Relaxed point defects in InCdNaI3Br (Pnma)

Each is one defect in a periodic cell, named by the atoms that it adds and removes. Nearby atoms may have rearranged, and its site needn't be the most stable one. Unless it was free, the lattice is the bulk crystal's, which may come from another functional.

One interstitial I atom (Br12Cd12I37In12Na12, charge -1), loosely relaxed in r2SCAN:
85
Lattice="0 -13.1423 0 -13.6616 0 0 0 0 -16.4731" pbc="T T T"
I -5.023 -11.923 -16.16
I -5.055 -3.281 -16.171
I -5.066 -7.659 -16.091
I -10.775 -3.33 -15.386
Br -1.142 -7.674 -15.151
Br -1.104 -11.997 -15.135
Br -1.099 -3.27 -15.115
Cd -7.924 -11.971 -15
Na -12.72 -9.82 -14.974
Cd -7.978 -7.59 -15
Na -12.849 -5.563 -15.003
Na -12.793 -0.988 -14.952
I -10.621 -11.983 -13.939
I -10.67 -7.58 -13.868
In -3.053 -9.852 -13.783
In -3.075 -5.412 -13.842
In -3.104 -1.108 -13.828
Cd -8.561 -3.033 -13.691
I -6.798 -0.907 -13.166
I -7.063 -9.755 -13.116
I -7.136 -5.411 -13.048
I -0.196 -9.837 -11.767
I -0.188 -5.424 -11.743
I -10.519 -2.342 -11.719
I -0.436 -1.053 -11.742
In -9.797 -9.897 -11.165
I -3.894 -12.012 -10.989
I -3.781 -7.662 -11.048
I -3.9 -3.305 -11.013
In -9.819 -5.475 -10.689
Cd -1.055 -7.642 -9.951
Cd -1.192 -12.002 -9.927
Cd -1.207 -3.283 -9.918
Na -5.813 -9.79 -9.799
Na -5.909 -1.083 -9.815
Br -7.8 -11.879 -9.663
Br -7.827 -7.708 -9.572
Na -5.71 -5.639 -9.644
Br -7.653 -3.568 -9.409
In -9.553 -1.185 -9.009
I -12.069 -12.07 -8.682
I -11.976 -7.687 -8.641
I -12.117 -3.369 -8.48
I -1.784 -9.838 -7.908
I -1.821 -5.512 -7.892
I -1.83 -1.11 -7.851
Br -5.7 -9.832 -6.932
Br -5.832 -1.061 -6.931
Br -5.679 -5.557 -6.772
Na -7.706 -11.967 -6.69
Cd -12.615 -9.864 -6.65
Na -7.747 -7.683 -6.685
Cd -12.656 -5.5 -6.46
Na -7.66 -3.369 -6.52
Cd -12.742 -1.127 -6.44
I -9.873 -9.876 -5.65
In -3.835 -12.029 -5.519
In -3.759 -7.699 -5.495
I -9.88 -5.5 -5.541
In -3.769 -3.275 -5.433
I -9.968 -1.101 -5.418
I -13.555 -11.993 -4.792
I -13.541 -7.723 -4.791
I -13.609 -3.314 -4.689
I -6.537 -12.001 -3.615
I -6.512 -7.693 -3.601
I -6.592 -3.257 -3.542
In -10.657 -12.036 -2.775
In -10.625 -7.65 -2.825
I -2.99 -5.486 -2.783
I -2.994 -1.046 -2.766
I -2.97 -9.844 -2.727
In -10.549 -3.271 -2.285
Cd -5.725 -9.824 -1.736
Cd -5.674 -5.436 -1.666
Na -0.958 -7.71 -1.565
Cd -5.675 -1.095 -1.644
Na -0.957 -11.986 -1.547
Br -12.674 -5.558 -1.464
Na -0.976 -3.264 -1.526
Br -12.609 -9.839 -1.367
Br -12.671 -0.992 -1.438
I -8.44 -5.673 -0.715
I -8.42 -0.844 -0.661
I -8.541 -9.809 -0.558

One interstitial Na atom (Br12Cd12I36In12Na13, charge +1), loosely relaxed in r2SCAN:
85
Lattice="0 -13.1423 0 -13.6616 0 0 0 0 -16.4731" pbc="T T T"
I -5.094 -12.071 -16.041
I -5.054 -7.665 -16.022
I -5.106 -3.262 -16.042
Na -2.644 -1.096 -16.048
Br -1.018 -12.047 -15.271
Br -1.026 -3.289 -15.264
Br -1.054 -7.665 -15.068
Na -12.65 -9.855 -14.963
Na -12.657 -5.477 -14.96
Na -12.681 -1.093 -14.968
Cd -7.9 -12.025 -14.793
Cd -7.841 -7.661 -14.789
Cd -7.904 -3.297 -14.794
I -10.608 -12.058 -13.755
I -10.583 -7.667 -13.792
I -10.613 -3.269 -13.765
In -2.947 -9.848 -13.711
In -2.958 -5.484 -13.704
I -6.974 -9.865 -12.962
I -6.981 -5.459 -12.964
I -6.998 -1.094 -12.93
In -3.48 -1.089 -12.932
I -0.173 -9.887 -11.735
I -0.19 -5.442 -11.735
I -0.277 -1.094 -11.723
In -9.838 -9.851 -11.035
I -3.76 -7.668 -10.954
In -9.836 -5.481 -11.032
In -9.848 -1.098 -10.945
I -3.822 -12.056 -10.745
I -3.822 -3.275 -10.748
Cd -1.037 -7.667 -9.916
Cd -0.985 -12.044 -9.828
Cd -0.987 -3.283 -9.829
Na -5.95 -9.831 -9.742
Na -5.941 -5.503 -9.746
Br -7.922 -12.049 -9.574
Br -7.908 -7.662 -9.578
Br -7.92 -3.287 -9.574
Na -5.979 -1.095 -9.638
I -11.929 -7.664 -8.68
I -11.898 -12.056 -8.645
I -11.902 -3.277 -8.649
I -1.683 -9.846 -7.835
I -1.691 -5.487 -7.845
I -1.679 -1.091 -7.793
Br -5.737 -9.876 -6.854
Br -5.736 -5.46 -6.855
Br -5.768 -1.095 -6.799
Na -7.786 -12.044 -6.688
Na -7.745 -7.666 -6.697
Na -7.784 -3.294 -6.692
Cd -12.565 -9.825 -6.606
Cd -12.572 -5.502 -6.6
Cd -12.564 -1.094 -6.586
I -9.845 -9.853 -5.578
I -9.844 -5.481 -5.581
In -3.85 -12.015 -5.481
In -3.846 -3.321 -5.49
I -9.851 -1.099 -5.533
In -3.802 -7.67 -5.423
I -13.433 -12.028 -4.773
I -13.447 -7.667 -4.759
I -13.442 -3.299 -4.771
I -6.625 -12.03 -3.476
I -6.618 -7.664 -3.482
I -6.63 -3.301 -3.471
In -10.596 -12.043 -2.82
In -10.598 -7.664 -2.809
In -10.612 -3.287 -2.81
I -3.012 -9.845 -2.672
I -3.018 -5.492 -2.675
I -3.002 -1.102 -2.627
Na -0.756 -11.92 -1.708
Na -0.762 -3.414 -1.699
Cd -5.841 -1.094 -1.696
Cd -5.735 -9.832 -1.631
Cd -5.737 -5.499 -1.632
Na -0.904 -7.667 -1.506
Br -12.496 -9.785 -1.371
Br -12.499 -5.546 -1.368
Br -12.556 -1.097 -1.413
I -8.495 -9.85 -0.377
I -8.494 -5.469 -0.376
I -8.546 -1.088 -0.359

One interstitial Cd atom (Br12Cd13I36In12Na12, charge +2), relaxed in r2SCAN:
85
Lattice="0 -13.1423 0 -13.6616 0 0 0 0 -16.4731" pbc="T T T"
I -5.156 -12.064 -16.081
I -5.159 -7.667 -16.083
I -5.029 -3.296 -16.149
Br -1.127 -12.001 -15.103
Br -1.131 -7.745 -15.097
Br -1.135 -3.297 -14.957
Na -12.732 -9.879 -14.939
Cd -7.891 -12.022 -14.791
Cd -7.899 -7.708 -14.795
Cd -7.669 -3.294 -14.826
Na -12.92 -5.597 -14.718
Na -12.911 -1.006 -14.723
I -10.682 -3.299 -14.272
I -10.609 -12.06 -13.767
I -10.615 -7.673 -13.768
In -3.02 -9.866 -13.649
In -3.059 -5.506 -13.602
In -3.056 -1.079 -13.604
I -7.001 -9.864 -12.96
I -7.034 -5.476 -12.987
I -7.031 -1.113 -12.99
I -0.158 -9.866 -11.681
I -0.191 -5.496 -11.64
I -0.193 -1.092 -11.641
In -9.895 -9.863 -11.079
I -3.792 -12.046 -10.856
I -3.789 -7.686 -10.854
In -9.776 -5.501 -10.918
I -3.802 -3.295 -10.915
In -9.773 -1.084 -10.919
Cd -1.062 -12.025 -9.844
Na -5.917 -9.861 -9.797
Cd -1.059 -7.704 -9.843
Cd -1.094 -3.293 -9.842
Na -5.838 -5.483 -9.743
Na -5.839 -1.101 -9.745
Br -7.935 -12.126 -9.62
Br -7.935 -7.601 -9.618
Br -7.865 -3.294 -9.613
I -11.921 -12.073 -8.578
I -11.922 -7.662 -8.583
I -11.968 -3.293 -8.576
I -1.684 -9.87 -7.764
I -1.778 -5.479 -7.784
I -1.779 -1.111 -7.783
Br -5.731 -9.866 -6.925
Br -5.733 -5.502 -6.865
Br -5.737 -1.088 -6.864
Na -7.633 -3.299 -6.786
Na -7.677 -12.005 -6.731
Na -7.673 -7.724 -6.727
Cd -12.715 -5.502 -6.619
Cd -12.717 -1.093 -6.617
Cd -12.604 -9.871 -6.534
I -9.836 -5.468 -5.609
I -9.837 -1.129 -5.606
In -3.816 -12.034 -5.456
I -9.871 -9.869 -5.478
In -3.812 -7.7 -5.457
In -3.828 -3.295 -5.517
I -13.444 -12.099 -4.684
I -13.448 -7.642 -4.694
I -13.337 -3.299 -4.651
In -10.301 -3.299 -3.59
I -6.668 -12.05 -3.513
I -6.666 -7.68 -3.517
I -6.684 -3.294 -3.521
In -10.63 -11.977 -2.744
I -3.074 -9.87 -2.675
In -10.643 -7.759 -2.732
I -2.988 -5.491 -2.712
I -2.995 -1.108 -2.712
Cd -5.815 -9.864 -1.651
Cd -5.702 -5.517 -1.72
Cd -5.707 -1.071 -1.712
Na -1.027 -11.998 -1.503
Na -1.024 -7.742 -1.493
Br -12.583 -9.868 -1.384
Na -1.075 -3.294 -1.361
Br -12.595 -5.401 -1.136
Br -12.587 -1.207 -1.14
Cd -10.823 -3.305 -0.754
I -8.523 -5.475 -0.456
I -8.519 -1.113 -0.453
I -8.599 -9.869 -0.407

One interstitial Cd atom (Br12Cd13I36In12Na12, charge +1, atomic moments summing to 0.6 μB), loosely relaxed in r2SCAN:
85
Lattice="0 -13.1423 0 -13.6616 0 0 0 0 -16.4731" pbc="T T T"
I -5.107 -12.045 -16.081
I -5.105 -7.692 -16.079
I -5.036 -3.295 -16.128
Br -1.128 -11.985 -15.064
Br -1.125 -7.75 -15.06
Br -1.105 -3.294 -14.994
Na -12.715 -9.872 -14.923
Cd -7.875 -12.035 -14.813
Cd -7.875 -7.7 -14.817
Cd -7.727 -3.296 -14.823
Na -12.877 -0.997 -14.751
Na -12.881 -5.592 -14.747
I -10.673 -3.301 -14.045
I -10.604 -12.059 -13.766
I -10.608 -7.675 -13.77
In -3.029 -9.867 -13.652
In -3.042 -5.505 -13.609
In -3.043 -1.083 -13.604
I -7.012 -9.868 -12.976
I -7.01 -5.481 -12.983
I -7.014 -1.115 -12.986
I -0.181 -9.864 -11.679
I -0.203 -5.499 -11.658
I -0.203 -1.095 -11.661
In -9.882 -9.864 -11.068
In -9.776 -5.485 -10.971
In -9.774 -1.105 -10.967
I -3.793 -12.053 -10.857
I -3.791 -7.679 -10.856
I -3.795 -3.299 -10.899
Cd -1.065 -12.028 -9.842
Na -5.924 -9.861 -9.804
Cd -1.066 -7.703 -9.839
Cd -1.081 -3.295 -9.843
Na -5.857 -5.49 -9.747
Na -5.86 -1.1 -9.75
Br -7.927 -12.106 -9.624
Br -7.928 -7.622 -9.622
Br -7.865 -3.298 -9.608
I -11.958 -12.055 -8.62
I -11.958 -7.685 -8.615
I -11.974 -3.302 -8.622
I -1.702 -9.869 -7.773
I -1.738 -5.484 -7.791
I -1.744 -1.114 -7.789
Br -5.75 -9.867 -6.925
Br -5.735 -5.497 -6.87
Br -5.736 -1.094 -6.871
Na -7.687 -3.296 -6.76
Na -7.705 -12.02 -6.731
Na -7.701 -7.712 -6.729
Cd -12.658 -5.497 -6.605
Cd -12.661 -1.103 -6.608
Cd -12.602 -9.871 -6.541
I -9.834 -5.534 -5.704
I -9.832 -1.054 -5.716
In -3.815 -12.044 -5.451
I -9.889 -9.868 -5.479
In -3.816 -7.688 -5.451
In -3.817 -3.295 -5.496
I -13.455 -12.085 -4.705
I -13.46 -7.653 -4.711
I -13.371 -3.297 -4.698
I -6.649 -12.045 -3.489
I -6.647 -7.689 -3.494
In -10.238 -3.288 -3.535
I -6.666 -3.294 -3.502
In -10.682 -12.03 -2.758
In -10.687 -7.707 -2.753
I -3.055 -9.87 -2.68
I -3.019 -5.487 -2.713
I -3.02 -1.107 -2.715
Cd -5.714 -5.521 -1.683
Cd -5.714 -1.071 -1.681
Cd -5.78 -9.866 -1.645
Na -1.027 -12.006 -1.474
Na -1.029 -7.731 -1.469
Br -12.582 -9.869 -1.366
Na -1.028 -3.291 -1.414
Br -12.7 -5.525 -1.169
Br -12.696 -1.066 -1.171
Cd -10.896 -3.299 -0.65
I -8.556 -9.87 -0.415
I -8.482 -5.528 -0.403
I -8.481 -1.057 -0.4

One interstitial In atom (Br12Cd12I36In13Na12, charge +3), relaxed in r2SCAN:
85
Lattice="0 -13.1423 0 -13.6616 0 0 0 0 -16.4731" pbc="T T T"
I -4.992 -3.297 -16.206
I -5.205 -12.095 -16.102
I -5.2 -7.638 -16.104
Br -1.13 -12.004 -15.106
Br -1.134 -7.737 -15.113
Na -12.738 -9.872 -14.923
Cd -7.573 -3.295 -14.852
Br -1.136 -3.295 -14.91
Cd -7.89 -7.729 -14.752
Cd -7.883 -11.996 -14.745
Na -12.94 -5.607 -14.668
Na -12.93 -0.99 -14.668
I -10.691 -3.3 -14.443
I -10.601 -12.07 -13.773
I -10.606 -7.664 -13.767
In -3.017 -9.865 -13.645
In -3.076 -5.514 -13.582
In -3.073 -1.077 -13.586
I -7.048 -5.46 -13
I -7.045 -1.128 -13.004
I -6.977 -9.861 -12.94
I -0.143 -9.868 -11.677
I -0.18 -5.488 -11.601
I -0.183 -1.103 -11.604
In -9.908 -9.871 -11.078
I -3.785 -12.049 -10.853
I -3.784 -7.69 -10.85
In -9.776 -5.51 -10.885
I -3.815 -3.299 -10.918
In -9.771 -1.097 -10.894
Cd -1.062 -12.017 -9.847
Na -5.901 -9.871 -9.798
Cd -1.061 -7.715 -9.846
Cd -1.122 -3.293 -9.826
Na -5.834 -5.484 -9.743
Na -5.834 -1.105 -9.744
Br -7.939 -12.143 -9.63
Br -7.935 -7.599 -9.625
Br -7.871 -3.297 -9.603
I -11.908 -12.076 -8.568
I -11.907 -7.66 -8.565
I -11.983 -3.294 -8.501
I -1.667 -9.87 -7.756
I -1.805 -5.476 -7.766
I -1.808 -1.117 -7.762
Br -5.698 -9.867 -6.939
Br -5.745 -5.507 -6.865
Br -5.742 -1.084 -6.865
Na -7.628 -11.986 -6.752
Na -7.61 -3.291 -6.785
Na -7.634 -7.751 -6.744
Cd -12.764 -5.539 -6.639
Cd -12.765 -1.051 -6.638
Cd -12.594 -9.87 -6.522
In -3.798 -12.027 -5.472
I -9.857 -9.867 -5.466
In -3.796 -7.706 -5.475
I -9.846 -5.458 -5.538
In -3.86 -3.297 -5.541
I -9.846 -1.129 -5.534
I -13.428 -12.101 -4.667
I -13.423 -7.633 -4.669
I -13.318 -3.295 -4.59
In -10.44 -3.294 -3.737
I -6.682 -12.051 -3.525
I -6.681 -7.681 -3.527
I -6.704 -3.298 -3.534
I -2.951 -5.492 -2.75
In -10.603 -11.919 -2.708
I -3.116 -9.869 -2.691
In -10.604 -7.811 -2.707
I -2.952 -1.101 -2.745
Cd -5.666 -5.521 -1.783
Cd -5.668 -1.075 -1.786
Cd -5.846 -9.866 -1.659
Na -1.077 -11.952 -1.493
Na -1.074 -7.779 -1.501
Br -12.593 -9.865 -1.377
Na -1.147 -3.291 -1.293
Br -12.556 -5.324 -1.094
Br -12.553 -1.267 -1.096
In -10.716 -3.295 -0.903
I -8.524 -5.455 -0.487
I -8.525 -1.141 -0.488
I -8.608 -9.863 -0.393

One interstitial In atom (Br12Cd12I36In13Na12, charge +1), loosely relaxed in r2SCAN:
85
Lattice="0 -13.1423 0 -13.6616 0 0 0 0 -16.4731" pbc="T T T"
I -5.129 -12.045 -16.069
I -5.128 -7.67 -16.073
I -5.087 -3.288 -16.103
Br -1.156 -11.981 -15.059
Br -1.148 -7.729 -15.058
Br -0.957 -3.289 -15.103
Na -12.743 -9.859 -14.921
Cd -7.88 -12.012 -14.776
Cd -7.877 -7.705 -14.775
Na -12.845 -5.62 -14.806
Na -12.856 -0.948 -14.808
Cd -7.768 -3.289 -14.707
I -10.611 -12.048 -13.762
I -10.609 -7.672 -13.763
In -3.073 -9.853 -13.65
In -3.008 -5.471 -13.635
I -10.548 -3.285 -13.599
In -3.02 -1.097 -13.629
I -6.962 -5.51 -12.957
I -6.968 -1.069 -12.957
I -7 -9.858 -12.948
I -0.193 -9.851 -11.715
I -0.193 -5.482 -11.697
I -0.192 -1.095 -11.705
In -9.822 -9.859 -10.979
In -9.793 -1.074 -10.954
I -3.797 -12.06 -10.911
I -3.791 -7.653 -10.906
In -9.789 -5.509 -10.95
I -3.803 -3.286 -10.911
Cd -1.069 -12.024 -9.888
Cd -1.07 -7.69 -9.886
Cd -1.088 -3.284 -9.88
Na -5.874 -9.855 -9.751
Na -5.871 -5.489 -9.741
Na -5.873 -1.086 -9.743
Br -7.887 -12.042 -9.581
Br -7.887 -7.675 -9.578
Br -7.879 -3.288 -9.624
I -11.985 -3.285 -8.662
I -11.96 -12.044 -8.649
I -11.968 -7.668 -8.642
I -1.725 -9.855 -7.829
I -1.754 -5.473 -7.835
I -1.761 -1.1 -7.828
Br -5.747 -9.855 -6.862
Br -5.765 -5.485 -6.859
Br -5.764 -1.082 -6.861
Na -7.708 -3.283 -6.778
Na -7.741 -11.998 -6.702
Na -7.742 -7.71 -6.699
Cd -12.619 -9.857 -6.592
Cd -12.689 -5.487 -6.641
Cd -12.689 -1.08 -6.644
I -9.873 -5.48 -5.695
I -9.87 -1.084 -5.701
I -9.902 -9.857 -5.545
In -3.844 -3.28 -5.506
In -3.838 -12.041 -5.447
In -3.84 -7.666 -5.447
I -13.494 -12.055 -4.764
I -13.501 -7.657 -4.765
I -13.408 -3.282 -4.737
I -6.699 -12.053 -3.479
I -6.697 -7.658 -3.477
In -10.265 -3.282 -3.539
I -6.707 -3.286 -3.497
In -10.775 -12 -2.752
In -10.775 -7.708 -2.758
I -3.123 -9.853 -2.706
I -3.073 -5.466 -2.716
I -3.072 -1.102 -2.72
Cd -5.765 -5.496 -1.661
Cd -5.763 -1.076 -1.662
Cd -5.843 -9.858 -1.64
Na -1.137 -11.97 -1.468
Na -1.134 -7.741 -1.464
Na -1.043 -3.284 -1.515
Br -12.657 -9.855 -1.374
Br -12.778 -5.66 -1.316
Br -12.782 -0.906 -1.308
In -11.046 -3.28 -0.479
I -8.591 -9.856 -0.37
I -8.508 -5.5 -0.352
I -8.508 -1.069 -0.355

One interstitial In atom (Br12Cd12I36In13Na12, charge +2, atomic moments summing to 0.7 μB), relaxed in r2SCAN:
85
Lattice="0 -13.1423 0 -13.6616 0 0 0 0 -16.4731" pbc="T T T"
I -5.068 -3.289 -16.151
I -5.145 -12.049 -16.071
I -5.145 -7.671 -16.072
Br -1.143 -11.98 -15.089
Br -1.143 -7.733 -15.091
Br -1.132 -3.285 -14.972
Na -12.75 -9.856 -14.925
Cd -7.895 -12.004 -14.768
Cd -7.894 -7.711 -14.767
Cd -7.703 -3.288 -14.795
Na -12.923 -5.595 -14.705
Na -12.924 -0.976 -14.705
I -10.692 -3.286 -14.154
I -10.626 -12.045 -13.746
I -10.625 -7.668 -13.746
In -3.041 -9.856 -13.647
In -3.06 -5.495 -13.612
In -3.061 -1.078 -13.611
I -7.03 -5.469 -12.978
I -7.031 -1.107 -12.978
I -7.003 -9.857 -12.94
I -0.176 -9.857 -11.691
I -0.207 -5.483 -11.643
I -0.208 -1.087 -11.644
In -9.91 -9.859 -11.041
I -3.804 -12.044 -10.869
I -3.805 -7.669 -10.869
In -9.79 -5.487 -10.936
I -3.811 -3.286 -10.919
In -9.79 -1.09 -10.936
Cd -1.082 -12.014 -9.857
Cd -1.081 -7.698 -9.857
Na -5.924 -9.857 -9.796
Cd -1.111 -3.285 -9.846
Na -5.861 -5.477 -9.747
Na -5.862 -1.094 -9.748
Br -7.952 -12.113 -9.612
Br -7.95 -7.601 -9.612
Br -7.879 -3.287 -9.615
I -11.957 -12.051 -8.603
I -11.956 -7.658 -8.602
I -11.993 -3.285 -8.589
I -1.713 -9.858 -7.779
I -1.791 -5.467 -7.786
I -1.791 -1.102 -7.786
Br -5.741 -9.856 -6.923
Br -5.752 -5.488 -6.863
Br -5.751 -1.08 -6.863
Na -7.655 -3.283 -6.791
Na -7.683 -11.99 -6.728
Na -7.682 -7.721 -6.728
Cd -12.739 -5.495 -6.636
Cd -12.738 -1.072 -6.638
Cd -12.631 -9.856 -6.548
I -9.858 -5.485 -5.684
I -9.857 -1.082 -5.684
In -3.823 -12.022 -5.451
I -9.906 -9.856 -5.473
In -3.825 -7.685 -5.454
In -3.857 -3.283 -5.522
I -13.468 -12.083 -4.701
I -13.467 -7.627 -4.702
I -13.338 -3.283 -4.667
In -10.279 -3.283 -3.699
I -6.692 -12.034 -3.5
I -6.69 -7.676 -3.498
I -6.747 -3.284 -3.508
In -10.672 -11.96 -2.742
I -3.098 -9.856 -2.682
In -10.672 -7.751 -2.742
I -3.034 -5.478 -2.728
I -3.036 -1.091 -2.728
Cd -5.737 -5.517 -1.701
Cd -5.738 -1.054 -1.702
Cd -5.828 -9.858 -1.633
Na -1.069 -11.983 -1.49
Na -1.068 -7.727 -1.493
Br -12.606 -9.856 -1.381
Na -1.135 -3.284 -1.384
Br -12.687 -5.43 -1.143
Br -12.687 -1.138 -1.141
In -10.846 -3.285 -0.79
I -8.605 -9.856 -0.389
I -8.518 -5.51 -0.406
I -8.518 -1.059 -0.409

Br in place of one Na atom (Br13Cd12I36In12Na11, charge +2), relaxed in r2SCAN:
84
Lattice="0 -13.1423 0 -13.6616 0 0 0 0 -16.4731" pbc="T T T"
I -5.263 -3.329 -16.171
I -5.036 -12.074 -16.121
I -4.9 -7.621 -16.126
Br -1.264 -3.265 -15.154
Br -1.019 -12.022 -15.131
Br -0.886 -7.7 -15.055
Na -12.924 -5.3 -15.009
Na -12.882 -1.176 -15.012
Cd -7.794 -12.111 -14.896
Na -12.678 -9.917 -14.913
Cd -7.594 -7.542 -14.904
Cd -7.953 -3.256 -14.724
I -10.694 -3.239 -13.727
In -3.027 -1.067 -13.702
In -2.762 -9.839 -13.632
In -2.999 -5.561 -13.558
I -10.396 -11.793 -13.495
I -10.438 -7.76 -13.282
I -6.585 -9.785 -13.044
I -6.955 -5.441 -12.987
I -7.01 -1.049 -12.952
I -0.056 -1.078 -11.803
I -0.111 -9.856 -11.698
In -9.009 -9.478 -11.671
I -0.107 -5.481 -11.731
I -3.677 -12.065 -11.035
I -3.654 -3.335 -11.042
In -10.177 -1.016 -11.008
I -3.773 -7.711 -10.82
In -9.887 -5.177 -10.767
Br -8.667 -11.263 -9.958
Na -5.687 -1.267 -9.954
Cd -0.973 -12.076 -9.88
Br -7.979 -7.688 -9.863
Cd -0.936 -3.256 -9.91
Cd -1.024 -7.646 -9.847
Na -5.621 -5.445 -9.582
Na -5.808 -10.251 -9.463
Br -7.672 -3.396 -9.541
I -11.964 -12.046 -8.559
I -11.925 -7.687 -8.63
I -11.871 -3.249 -8.627
Br -6.474 -12.689 -7.93
I -1.704 -5.424 -7.859
I -1.671 -1.098 -7.943
I -1.713 -9.868 -7.843
Br -5.707 -9.275 -6.834
Na -7.856 -2.959 -6.771
Na -8.058 -7.744 -6.682
Cd -12.615 -5.497 -6.617
Cd -12.639 -9.864 -6.513
Br -4.932 -2.072 -6.524
Cd -12.666 -1.032 -6.523
Br -5.674 -5.538 -6.417
In -4.406 -11.973 -5.968
I -9.873 -5.418 -5.658
In -3.446 -7.833 -5.641
I -9.959 -9.881 -5.425
I -9.98 -1.075 -5.447
I -13.6 -3.305 -4.798
I -13.598 -12.033 -4.696
I -13.493 -7.632 -4.714
In -4.643 -3.708 -4.643
I -6.822 -12.046 -3.47
I -6.804 -7.673 -3.319
I -7.124 -3.367 -3.349
I -3.268 -5.424 -2.953
I -3.379 -1.389 -2.986
In -10.631 -12.066 -2.914
In -10.642 -7.671 -2.923
In -10.95 -3.274 -2.858
I -3.015 -9.858 -2.691
Cd -5.733 -9.914 -1.761
Na -0.819 -11.945 -1.563
Na -1.055 -3.239 -1.562
Cd -5.938 -0.986 -1.608
Na -0.784 -7.835 -1.457
Cd -6.116 -5.603 -1.429
Br -12.824 -5.429 -1.386
Br -12.733 -1.144 -1.396
Br -12.444 -9.858 -1.302
I -8.682 -1.079 -0.312
I -8.468 -9.793 -0.195
I -8.836 -5.528 -0.195

Br in place of one Na atom (Br13Cd12I36In12Na11, charge -2), relaxed in r2SCAN:
84
Lattice="0 -13.1423 0 -13.6616 0 0 0 0 -16.4731" pbc="T T T"
I -5.092 -12.047 -16.016
I -5.125 -7.709 -15.978
I -5.124 -3.245 -15.984
Br -1.09 -12.046 -15.147
Na -12.759 -9.871 -14.99
Br -1.112 -7.723 -15.043
Na -12.839 -5.476 -14.962
Br -1.116 -3.236 -15.036
Na -12.76 -1.083 -14.974
Cd -7.924 -7.667 -14.869
Cd -7.926 -3.276 -14.873
Cd -7.894 -12.04 -14.824
I -10.695 -7.619 -13.959
I -10.667 -12.046 -13.861
I -10.694 -3.329 -13.947
In -3.043 -9.88 -13.624
In -3.073 -5.479 -13.599
In -3.047 -1.065 -13.611
I -7.05 -9.797 -13.045
I -7.05 -5.474 -12.971
I -7.049 -1.152 -13.04
I -0.192 -9.879 -11.74
I -0.162 -5.481 -11.735
I -0.19 -1.062 -11.749
In -9.99 -9.755 -11.173
In -10.004 -1.169 -11.18
In -9.781 -5.476 -10.996
I -3.777 -3.264 -10.973
I -3.787 -7.689 -10.942
I -3.821 -12.044 -10.759
Br -8.29 -12.038 -10.424
Cd -1.064 -7.68 -9.891
Cd -1.056 -3.27 -9.896
Cd -1.004 -12.038 -9.833
Na -5.888 -5.47 -9.688
Br -7.915 -7.695 -9.583
Br -7.931 -3.279 -9.588
Na -6.227 -0.85 -9.44
Na -6.253 -10.162 -9.338
I -11.824 -12.027 -8.669
I -11.914 -7.621 -8.629
I -11.907 -3.332 -8.643
I -1.742 -5.47 -7.891
I -1.591 -9.841 -7.826
I -1.565 -1.094 -7.84
Br -6.942 -12.153 -7.306
Br -5.105 -1.965 -7.023
Br -5.222 -9.127 -6.869
Br -5.911 -5.509 -6.821
Na -7.756 -7.733 -6.667
Na -7.689 -3.194 -6.668
Cd -12.541 -9.854 -6.571
Cd -12.593 -5.469 -6.562
Cd -12.528 -1.087 -6.584
In -4.461 -12.107 -5.976
I -9.886 -9.826 -5.455
I -9.858 -5.469 -5.537
I -9.889 -1.139 -5.451
In -3.727 -7.307 -5.268
In -3.718 -3.739 -5.285
I -13.459 -12.047 -4.762
I -13.49 -7.641 -4.726
I -13.496 -3.31 -4.732
I -6.692 -12.037 -3.417
I -6.596 -7.624 -3.403
I -6.593 -3.312 -3.427
In -10.569 -12.054 -2.9
In -10.675 -7.686 -2.834
In -10.684 -3.275 -2.821
I -3.018 -9.844 -2.674
I -3.011 -1.116 -2.664
I -2.929 -5.487 -2.131
Cd -5.715 -1.057 -1.656
Na -0.953 -12.056 -1.593
Cd -5.72 -9.886 -1.647
Na -0.911 -7.751 -1.453
Cd -5.736 -5.47 -1.539
Br -12.58 -9.873 -1.387
Na -0.906 -3.219 -1.447
Br -12.579 -1.091 -1.374
Br -12.61 -5.483 -1.331
I -8.563 -9.867 -0.447
I -8.541 -5.469 -0.426
I -8.559 -1.078 -0.448
